Relaxed point defects in KScZnTe3 (Cmcm)

Each is one defect in a periodic cell, named by the atoms that it adds and removes. Nearby atoms may have rearranged, and its site needn't be the most stable one. Unless it was free, the lattice is the bulk crystal's, which may come from another functional.

One Te vacancy (K8Sc8Te23Zn8, charge +2), relaxed in r2SCAN:
47
Lattice="6.3834 -7.8591 0 10.639 7.8591 0 -2.1278 -7.8591 11.2716" pbc="T T T"
Sc 12.839 -0.022 0.007
Sc 16.967 -0.027 0.011
Te 10.596 -1.958 0.572
Te 2.197 -1.934 0.6
Te 8.529 5.86 0.608
Te 8.622 1.045 2.73
Te 4.159 1.085 2.723
Te 6.364 -6.782 2.808
K 12.785 -3.914 2.759
Zn 10.703 -0.646 2.832
Zn 14.9 -0.569 2.82
Te 12.777 1.044 2.807
K 10.648 3.971 2.835
K 4.173 -3.937 2.949
K 8.547 -3.895 2.934
Zn 2.07 -0.6 2.853
Zn 6.378 0.103 3.543
Te 4.26 -9.84 5.03
Te 6.367 -2.023 4.956
Te 10.709 -2.044 5.032
Te 2.064 -2.007 5.053
Sc 2.166 -7.882 5.637
Sc 6.356 -7.86 5.64
Sc 10.532 -7.959 5.717
Sc 8.62 -0.133 5.702
Te 12.781 -6.029 6.104
Te 8.512 -5.915 6.237
Te 10.654 1.908 6.2
Te 4.258 -5.897 6.262
K 4.228 -11.805 8.134
K 10.706 -3.968 8.259
Zn 12.78 -7.364 8.385
Zn -0.044 -7.302 8.427
Zn 8.545 -7.3 8.445
K 2.132 -4.013 8.448
Te 10.635 -8.975 8.467
Te 2.116 -8.913 8.545
Te 6.401 -8.935 8.524
Zn 4.269 -7.318 8.453
K 6.374 -4.015 8.47
Te 8.52 -1.133 8.461
Te 6.198 -13.616 10.581
Te 12.777 -5.905 10.573
Te 8.677 -5.772 10.604
Te 4.251 -6.075 10.757
Sc 1.807 -7.605 11.171
Sc 6.698 -7.623 11.168

One Te vacancy (K8Sc8Te23Zn8, charge -2), loosely relaxed in r2SCAN:
47
Lattice="6.3834 -7.8591 0 10.639 7.8591 0 -2.1278 -7.8591 11.2716" pbc="T T T"
Sc 4.222 -0.05 0.054
Sc 12.804 -0.047 0.06
Sc 6.384 -7.853 0.401
Te 2.154 -1.977 0.65
Te 6.4 -2 0.613
Te 10.635 -1.992 0.612
Te 8.501 5.893 0.655
Zn 8.017 -8.077 2.817
Zn 4.766 -8.004 2.821
K 4.245 -3.981 2.815
K 8.478 -4.037 2.805
K 12.767 -3.91 2.812
Zn 6.395 -0.548 2.81
Zn 10.647 -0.546 2.815
Te 4.274 1.039 2.816
Te 8.517 1.062 2.813
Te 12.755 1.052 2.818
K 10.649 3.973 2.812
Te 4.236 -9.824 4.967
Te 2.151 -1.989 4.993
Te 6.381 -1.995 5.011
Te 10.618 -1.992 5.01
Sc 6.39 -7.85 5.233
Sc 4.212 -0.048 5.578
Sc 12.797 -0.049 5.57
Sc 8.503 -0.041 5.681
Te 4.288 -5.912 6.166
Te 8.494 -5.89 6.166
Te 12.754 -5.94 6.274
Te 10.64 1.923 6.259
K 4.261 -11.832 8.416
Te 2.119 -8.911 8.449
Te 6.371 -8.923 8.396
Zn 4.266 -7.292 8.404
Zn 8.478 -7.31 8.386
K 2.13 -3.973 8.395
Te 10.636 -8.915 8.454
Zn -0.045 -7.304 8.51
Zn 12.797 -7.311 8.532
K 6.384 -3.969 8.49
K 10.646 -3.976 8.532
Te 8.506 -1.073 8.506
Te 4.233 -5.924 10.65
Te 8.507 -5.936 10.637
Te 6.345 -13.768 10.745
Te 12.79 -5.901 10.759
Sc 6.384 -7.896 11.219

One Sc vacancy (K8Sc7Te24Zn8, charge -3), relaxed in r2SCAN:
47
Lattice="6.3834 -7.8591 0 10.639 7.8591 0 -2.1278 -7.8591 11.2716" pbc="T T T"
Sc 8.511 -0.002 -0.001
Sc 12.867 -0.011 0.008
Te 2.265 -2.033 0.62
Te 6.415 -1.934 0.594
Te 10.619 -1.947 0.599
Te 8.36 5.785 0.644
K 4.295 -3.923 2.728
K 8.495 -3.917 2.681
Zn 2.053 -0.54 2.701
Zn 14.962 -0.541 2.704
K 10.649 4.056 2.675
K 12.742 -3.899 2.835
Zn 6.383 -0.517 2.791
Zn 10.655 -0.535 2.791
Te 4.245 1.09 2.839
Te 8.526 1.096 2.824
Te 12.77 1.093 2.839
Te 6.382 -6.761 2.892
Te 4.258 -9.796 5
Te 6.358 -1.982 4.968
Te 10.646 -1.982 4.979
Te 2.123 -1.94 4.996
Sc 6.389 -7.813 5.579
Sc 4.255 -0.002 5.633
Sc 12.767 -0.001 5.634
Sc 8.506 -0.05 5.691
Te 4.249 -5.882 6.292
Te 8.534 -5.88 6.304
Te 12.77 -5.923 6.275
Te 10.634 1.933 6.271
Te 2.126 -8.96 8.429
Te 6.37 -8.961 8.446
Te 10.647 -8.953 8.427
K 2.152 -3.966 8.436
Te 8.515 -1.104 8.377
Zn 4.241 -7.331 8.479
Zn 8.511 -7.344 8.48
K 10.599 -3.942 8.544
K 4.246 -11.92 8.598
Zn -0.065 -7.323 8.564
Zn 12.841 -7.329 8.568
K 6.4 -3.946 8.591
Te 6.535 -13.651 10.627
Te 12.632 -5.835 10.647
Te 4.274 -5.916 10.671
Te 8.482 -5.929 10.677
Sc 2.028 -7.855 11.26

One interstitial Te atom (K8Sc8Te25Zn8, charge -2), loosely relaxed in r2SCAN:
49
Lattice="6.3834 -7.8591 0 10.639 7.8591 0 -2.1278 -7.8591 11.2716" pbc="T T T"
Sc 4.214 -0.558 0.121
Sc 8.719 0.418 0.08
Te 7.005 -1.732 0.302
Te 1.48 -1.747 0.367
Te 14.782 -1.766 0.536
Te 10.752 -1.712 0.598
Te 4.26 -3.171 1.545
K 8.445 -3.921 2.621
Zn 5.859 -1.347 2.635
K 12.736 -3.864 2.694
Zn 2.604 -1.327 2.678
Zn 14.903 -0.432 2.786
Zn 10.66 -0.348 2.831
Te 4.237 0.867 2.752
K 10.7 4.039 2.784
Te 6.352 -6.713 2.859
Te 12.811 1.218 2.861
Te 8.575 1.265 2.851
K 4.331 -4.235 4.335
Te 14.863 -1.952 4.946
Te 10.604 -1.908 4.947
Te 2.04 -1.918 5.132
Te 6.501 -1.851 5.083
Sc 6.333 -7.805 5.568
Sc 10.63 -7.79 5.566
Sc 12.743 -0.029 5.609
Sc 8.553 0.185 5.559
Te 8.489 -5.81 6.14
Te 12.745 -5.77 6.128
Te 0.084 -5.839 6.29
Te 4.199 -6.152 6.719
K 10.556 -3.844 8.187
Zn 12.727 -7.215 8.325
Te 8.473 -0.929 8.349
Te 6.53 -8.888 8.382
Te 10.615 -8.835 8.396
Zn 8.524 -7.158 8.392
K 4.372 -11.787 8.481
Te 2.087 -9.079 8.474
Zn 0.054 -7.299 8.488
K 6.32 -3.895 8.533
K 2.152 -3.932 8.67
Zn 4.282 -7.612 8.9
Te 12.643 -5.676 10.417
Te 8.62 -5.608 10.522
Te 0.084 -5.916 10.68
Te 4.2 -5.863 10.801
Sc 4.065 -15.33 11.24
Sc 10.671 -7.654 11.231

One interstitial K atom (K9Sc8Te24Zn8, charge +1), loosely relaxed in r2SCAN:
49
Lattice="6.3834 -7.8591 0 10.639 7.8591 0 -2.1278 -7.8591 11.2716" pbc="T T T"
Te 2.287 -1.849 0.531
Te 6.466 -1.953 0.583
Te 10.694 -1.977 0.574
Te 14.871 -1.893 0.606
K 10.776 3.727 1.281
Te 6.419 -6.753 2.778
K 4.319 -3.85 2.767
K 8.571 -3.887 2.779
K 12.785 -3.859 2.8
Zn 10.682 -0.552 2.777
Zn 2.185 -0.504 2.769
Zn 6.471 -0.52 2.777
Zn 14.904 -0.462 2.796
Te 4.348 1.101 2.784
Te 8.603 1.125 2.77
Te 12.745 1.156 2.78
K 10.566 3.755 4.224
Te 4.168 -9.701 5.01
Te 6.452 -1.976 4.957
Te 10.674 -1.952 4.995
Te 2.214 -1.901 4.976
Sc 6.398 -7.815 5.576
Sc 8.541 -0.054 5.636
Sc 4.368 0.01 5.575
Sc 2.111 -7.81 5.663
Te 8.587 -5.917 6.102
Te 4.269 -5.856 6.202
Te 12.856 -5.902 6.218
Te -0.002 -6.075 6.607
Zn 8.569 -7.587 8.101
K 6.446 -4.035 8.247
Te 6.36 -9.022 8.349
K 10.71 -3.974 8.262
Te 10.754 -9.033 8.374
Zn 4.316 -7.27 8.405
Zn 12.811 -7.315 8.424
Te 2.244 -8.975 8.461
K 2.184 -3.98 8.548
Te 8.502 -1.161 8.483
K 4.268 -11.878 8.611
Zn 0.045 -7.548 8.734
Te 8.539 -6.12 10.235
Te 4.375 -5.861 10.616
Te 12.753 -5.903 10.63
Te 6.43 -13.744 10.737
Sc 6.433 -7.913 11.182
Sc 10.648 -7.879 11.177
Sc 2.27 -7.783 11.246
Sc 4.281 -15.68 11.263

One interstitial Zn atom (K8Sc8Te24Zn9, charge +2), relaxed in r2SCAN:
49
Lattice="6.3834 -7.8591 0 10.639 7.8591 0 -2.1278 -7.8591 11.2716" pbc="T T T"
Sc 10.624 7.73 0.032
Sc 8.46 -0.041 0.053
Zn 12.774 2.976 0.503
Te 2.155 -2.196 0.648
Te 6.427 -2.04 0.626
Te 10.639 -1.944 0.611
Te 8.485 5.849 0.626
Te 12.773 1.206 2.705
Te 6.445 -6.869 2.78
K 12.701 -3.889 2.848
Zn 6.408 -0.6 2.831
Zn 14.891 -0.512 2.789
Zn 10.612 -0.44 2.763
Te 4.229 0.956 2.775
Te 8.47 1.124 2.802
K 8.563 -3.906 2.87
Zn 2.135 -0.716 2.898
K 4.401 -3.906 3.157
K 10.508 4.006 3.155
Te 4.174 -9.724 5.03
Te 10.672 -1.84 4.97
Te 2.117 -2.001 5.137
Te 6.444 -1.933 5.077
Sc 4.272 0.001 5.599
Sc 8.535 0.061 5.63
Sc 6.371 -7.85 5.65
Sc 2.125 -7.781 5.76
Te 8.518 -5.877 6.159
Te 12.77 -5.857 6.184
Te 4.267 -5.857 6.266
Te 0.011 -5.839 6.3
K 10.618 -3.858 8.092
K 4.309 -11.787 8.429
Te 10.633 -8.918 8.441
Zn 8.568 -7.255 8.361
Zn 12.718 -7.277 8.356
K 6.373 -3.936 8.354
Te 2.147 -8.948 8.459
Te 6.429 -8.872 8.488
Zn -0.004 -7.324 8.466
Zn 4.279 -7.293 8.46
Te 8.466 -1.039 8.471
K 2.109 -3.99 8.55
Te 12.823 -5.852 10.606
Te 8.466 -5.802 10.595
Te -0.01 -6.055 10.74
Te 4.246 -5.915 10.689
Sc 10.635 -7.975 11.215
Sc 2.226 -7.92 11.264

One interstitial Sc atom (K8Sc9Te24Zn8, charge +3), relaxed in r2SCAN:
49
Lattice="6.3834 -7.8591 0 10.639 7.8591 0 -2.1278 -7.8591 11.2716" pbc="T T T"
Sc 8.388 -0.084 0.035
Sc 10.687 7.768 0.019
Sc 12.753 2.999 0.534
Te 6.363 -2.03 0.631
Te 10.599 -1.984 0.606
Te 8.56 5.82 0.645
Te 2.182 -2.056 0.703
Te 12.783 1.167 2.69
Te 6.416 -6.819 2.768
K 12.716 -3.874 2.831
Zn 6.398 -0.584 2.832
Zn 14.945 -0.556 2.813
Zn 10.574 -0.479 2.756
Te 4.253 1.03 2.788
Te 8.478 1.122 2.769
K 8.536 -3.893 2.869
Zn 2.14 -0.573 2.961
K 4.435 -3.89 3.32
K 10.457 3.986 3.356
Te 10.68 -1.836 4.964
Te 4.144 -9.706 5.067
Te 2.117 -1.958 5.129
Te 6.468 -1.901 5.085
Sc 6.341 -7.838 5.648
Sc 4.287 0.025 5.573
Sc 8.557 0.071 5.61
Sc 2.106 -7.782 5.81
Te 8.501 -5.89 6.156
Te 12.796 -5.857 6.177
Te 4.244 -5.854 6.273
Te 0.014 -5.836 6.31
K 10.63 -3.826 7.92
Zn 8.539 -7.385 8.261
Zn 12.759 -7.371 8.267
K 6.397 -3.954 8.347
K 4.289 -11.792 8.433
Te 10.651 -8.973 8.409
Te 2.136 -8.924 8.497
Te 6.382 -8.909 8.472
Zn -0.006 -7.292 8.491
Zn 4.272 -7.27 8.476
K 2.109 -3.972 8.533
Te 8.511 -1.062 8.483
Te 8.486 -5.937 10.526
Te 12.793 -5.946 10.554
Te 6.37 -13.828 10.736
Te 4.274 -5.87 10.691
Sc 10.653 -8.16 11.182
Sc 2.229 -7.823 11.267

Te in place of one Zn atom (K8Sc8Te25Zn7, charge +2), relaxed in r2SCAN:
48
Lattice="6.3834 -7.8591 0 10.639 7.8591 0 -2.1278 -7.8591 11.2716" pbc="T T T"
Sc 12.797 0 0.023
Sc 16.983 0 -0.001
Te 2.116 -1.978 0.547
Te 6.352 -2.039 0.458
Te 10.655 -1.984 0.58
Te 8.513 5.887 0.613
Te 3.987 1.155 2.735
Te 6.378 -6.772 2.816
K 4.204 -3.932 2.824
K 12.789 -3.925 2.822
K 8.486 -3.787 2.822
Zn 1.998 -0.672 2.794
Zn 10.777 -0.694 2.83
Zn 14.891 -0.554 2.817
Te 6.377 -0.472 2.812
Te 12.77 1.075 2.812
K 10.695 4.079 2.798
Te 8.783 1.135 2.893
Te 4.266 -9.832 5.017
Te 2.133 -1.962 5.047
Te 10.671 -2 5.072
Te 6.389 -2.032 5.176
Sc 2.179 -7.866 5.626
Sc 6.367 -7.855 5.606
Sc 10.537 -7.808 5.77
Sc 8.638 0.029 5.755
Te 0.066 -5.876 6.239
Te 12.767 -5.934 6.181
Te 4.282 -5.885 6.266
Te 8.474 -5.871 6.267
K 4.239 -11.871 8.281
Te 6.379 -8.96 8.449
Te 2.136 -8.941 8.441
Zn 0.005 -7.299 8.439
Zn 12.767 -7.292 8.43
K 10.657 -3.98 8.423
Te 10.646 -8.951 8.455
Zn 4.268 -7.291 8.469
Zn 8.51 -7.322 8.459
K 2.15 -3.985 8.479
Te 8.511 -1.085 8.46
K 6.372 -4.009 8.609
Te 6.316 -13.712 10.63
Te 12.759 -5.885 10.635
Te 4.259 -5.937 10.725
Te 8.539 -5.898 10.665
Sc 2.001 -7.805 11.136
Sc 6.482 -7.838 11.142

K in place of one Zn atom (K9Sc8Te24Zn7, charge -1), loosely relaxed in r2SCAN:
48
Lattice="6.3834 -7.8591 0 10.639 7.8591 0 -2.1278 -7.8591 11.2716" pbc="T T T"
Sc 6.393 -7.846 0.008
Sc 12.762 0.016 0.016
Te 6.393 -2.143 0.167
Te 2.133 -1.976 0.608
Te 10.664 -1.974 0.622
Te 8.52 5.894 0.608
Te 6.332 -6.782 2.817
K 12.773 -3.972 2.812
K 4.28 -3.862 2.812
K 8.41 -3.793 2.818
K 6.378 -0.663 2.813
Zn 14.885 -0.562 2.818
Zn 2.092 -0.53 2.807
Zn 10.7 -0.529 2.816
Te 12.823 1.1 2.812
Te 8.785 1.236 2.82
Te 3.986 1.253 2.802
K 10.697 4.067 2.818
Te 4.25 -9.825 5.025
Te 2.124 -1.963 5.014
Te 10.654 -1.981 5.006
Te 6.378 -2.147 5.457
Sc 6.388 -7.837 5.619
Sc 12.761 0.005 5.616
Sc 4.256 -0.034 5.677
Sc 8.527 -0.041 5.667
Te 8.526 -5.887 6.24
Te 12.775 -5.932 6.222
Te 10.649 1.972 6.24
Te 4.252 -5.897 6.262
K 4.261 -11.844 8.404
Te 2.098 -8.927 8.398
Te 6.418 -8.921 8.392
Zn 0.001 -7.275 8.447
Zn 12.762 -7.332 8.446
K 10.645 -3.99 8.431
Te 10.601 -8.923 8.513
Zn 4.256 -7.333 8.46
Zn 8.51 -7.261 8.45
K 2.129 -3.998 8.467
K 6.384 -3.984 8.495
Te 8.54 -1.064 8.504
Te 12.757 -5.897 10.643
Te 6.388 -13.752 10.653
Te 4.255 -5.936 10.686
Te 8.504 -5.88 10.661
Sc 2.122 -7.894 11.233
Sc 6.395 -7.901 11.228

K in place of one Sc atom (K9Sc7Te24Zn8, charge -2), loosely relaxed in r2SCAN:
48
Lattice="6.3834 -7.8591 0 10.639 7.8591 0 -2.1278 -7.8591 11.2716" pbc="T T T"
Sc 12.784 -0.004 0.003
Te 6.432 -1.945 0.595
Te 10.603 -1.949 0.595
Te 2.402 -2.119 0.706
Te 14.624 -2.131 0.737
K 8.494 -3.915 2.704
K 10.65 4.053 2.749
Zn 2.112 -0.603 2.794
Zn 14.911 -0.578 2.809
Zn 6.375 -0.514 2.778
Zn 10.662 -0.525 2.773
Te 4.23 1.084 2.825
Te 8.524 1.112 2.78
Te 12.779 1.1 2.83
K 4.332 -3.968 2.87
Te 6.399 -6.806 3.031
K 12.707 -3.934 2.956
Te 6.371 -1.958 4.96
Te 10.63 -1.954 4.964
Te 4.248 -9.831 5.064
Te 2.139 -1.98 5.063
Sc 2.129 -7.858 5.632
Sc 4.255 0 5.632
Sc 8.505 0.021 5.566
Sc 6.391 -7.878 5.698
Te 12.752 -5.878 6.206
Te 10.651 1.974 6.204
Te 4.266 -5.902 6.298
Te 8.524 -5.899 6.306
Te 8.5 -1.06 8.231
K 2.187 -3.93 8.318
Te 2.119 -8.959 8.433
Te 10.66 -8.946 8.436
K 10.566 -3.896 8.402
K 4.245 -11.912 8.523
Te 6.373 -8.973 8.481
Zn -0.015 -7.285 8.457
Zn 4.237 -7.335 8.487
Zn 8.519 -7.344 8.488
Zn 12.783 -7.267 8.468
K 6.399 -3.946 8.56
Te 0.266 -5.738 10.534
Te 12.501 -5.752 10.557
Te 4.285 -5.91 10.666
Te 8.464 -5.91 10.669
Sc 2.111 -7.859 11.261
Sc 6.383 -7.858 11.266
K 8.51 -0.011 11.267

Zn in place of one K atom (K7Sc8Te24Zn9, charge +1), relaxed in r2SCAN:
48
Lattice="6.3834 -7.8591 0 10.639 7.8591 0 -2.1278 -7.8591 11.2716" pbc="T T T"
Sc 4.248 -0.095 0.029
Sc 0.054 -0.039 0.02
Te 2.077 -2.058 0.624
Te 6.411 -2.019 0.606
Te 10.579 -1.942 0.561
Te 14.638 -2.128 0.849
Zn 12.512 -2.036 2.469
Te 6.448 -6.813 2.81
K 8.622 -3.951 2.805
K 4.283 -3.923 2.814
Zn 2.18 -0.633 2.833
Zn 6.359 -0.636 2.823
Zn 10.427 -0.351 2.779
Te 4.271 1.016 2.817
Te 12.771 1.073 2.799
Te 8.355 1.158 2.834
K 10.56 3.919 2.93
Zn 14.984 -0.51 2.956
Te 11.023 -2.135 4.702
Te 2.153 -2.036 5.048
Te 6.455 -2.046 5.026
Te 4.364 -9.82 5.124
Sc 4.269 -0.075 5.604
Sc 8.429 0.01 5.62
Sc 2.259 -7.873 5.685
Sc 6.463 -7.872 5.68
Te 12.784 -5.955 6.248
Te 10.647 1.823 6.243
Te 4.319 -5.901 6.252
Te 8.593 -5.92 6.251
K 4.291 -11.901 8.432
Te 2.152 -9.011 8.446
Zn 12.789 -7.398 8.426
K 2.102 -4.033 8.395
Te 8.518 -1.204 8.449
Te 6.394 -8.952 8.498
Te 10.633 -8.992 8.463
Zn 0.001 -7.428 8.466
Zn 4.251 -7.333 8.465
Zn 8.521 -7.328 8.459
K 10.685 -4.051 8.478
K 6.373 -4.036 8.454
Te -0.015 -5.99 10.664
Te 12.799 -5.996 10.652
Te 4.162 -5.915 10.664
Te 8.474 -5.886 10.666
Sc 10.595 -7.812 11.172
Sc 6.284 -7.795 11.27

Sc in place of one K atom (K7Sc9Te24Zn8, charge +2), relaxed in r2SCAN:
48
Lattice="6.3834 -7.8591 0 10.639 7.8591 0 -2.1278 -7.8591 11.2716" pbc="T T T"
Sc 4.269 -0.09 0.043
Te 2.122 -2.064 0.599
Te 6.43 -2.049 0.6
Te 10.721 -1.983 0.707
Te 14.806 -1.998 0.708
Te 6.564 -6.761 2.811
K 4.295 -3.963 2.81
K 8.626 -3.929 2.821
Sc 12.747 -1.939 2.814
Zn 2.225 -0.673 2.815
Zn 6.346 -0.652 2.814
Zn 10.294 -0.38 2.816
Zn 15.188 -0.419 2.817
Te 4.278 1.017 2.816
Te 12.764 0.957 2.812
Te 8.301 1.184 2.814
K 10.584 3.892 2.82
Te 10.71 -1.972 4.92
Te 14.795 -2.015 4.923
Te 2.109 -2.069 5.028
Te 6.413 -2.053 5.022
Sc 4.264 -0.092 5.588
Sc 8.404 0.007 5.644
Sc 6.476 -7.897 5.654
Sc 2.134 -7.801 5.808
Te 4.303 -5.954 6.221
Te 8.557 -5.965 6.249
Te 10.599 1.916 6.25
Te 12.727 -5.944 6.267
Te 2.133 -9.018 8.445
Zn -0.005 -7.393 8.448
Zn 12.779 -7.39 8.444
K 6.384 -4.063 8.413
K 2.122 -4.044 8.394
Te 8.515 -1.178 8.449
K 4.262 -11.902 8.486
Te 6.379 -8.991 8.452
Te 10.634 -9.021 8.457
Zn 4.252 -7.351 8.456
Zn 8.51 -7.368 8.455
K 10.645 -4.058 8.506
Te 4.203 -5.936 10.644
Te 0.034 -5.973 10.652
Te 12.81 -5.967 10.666
Te 8.464 -5.936 10.67
Sc 10.634 -7.801 11.089
Sc -2.032 -7.898 11.239
Sc 6.28 -7.85 11.26
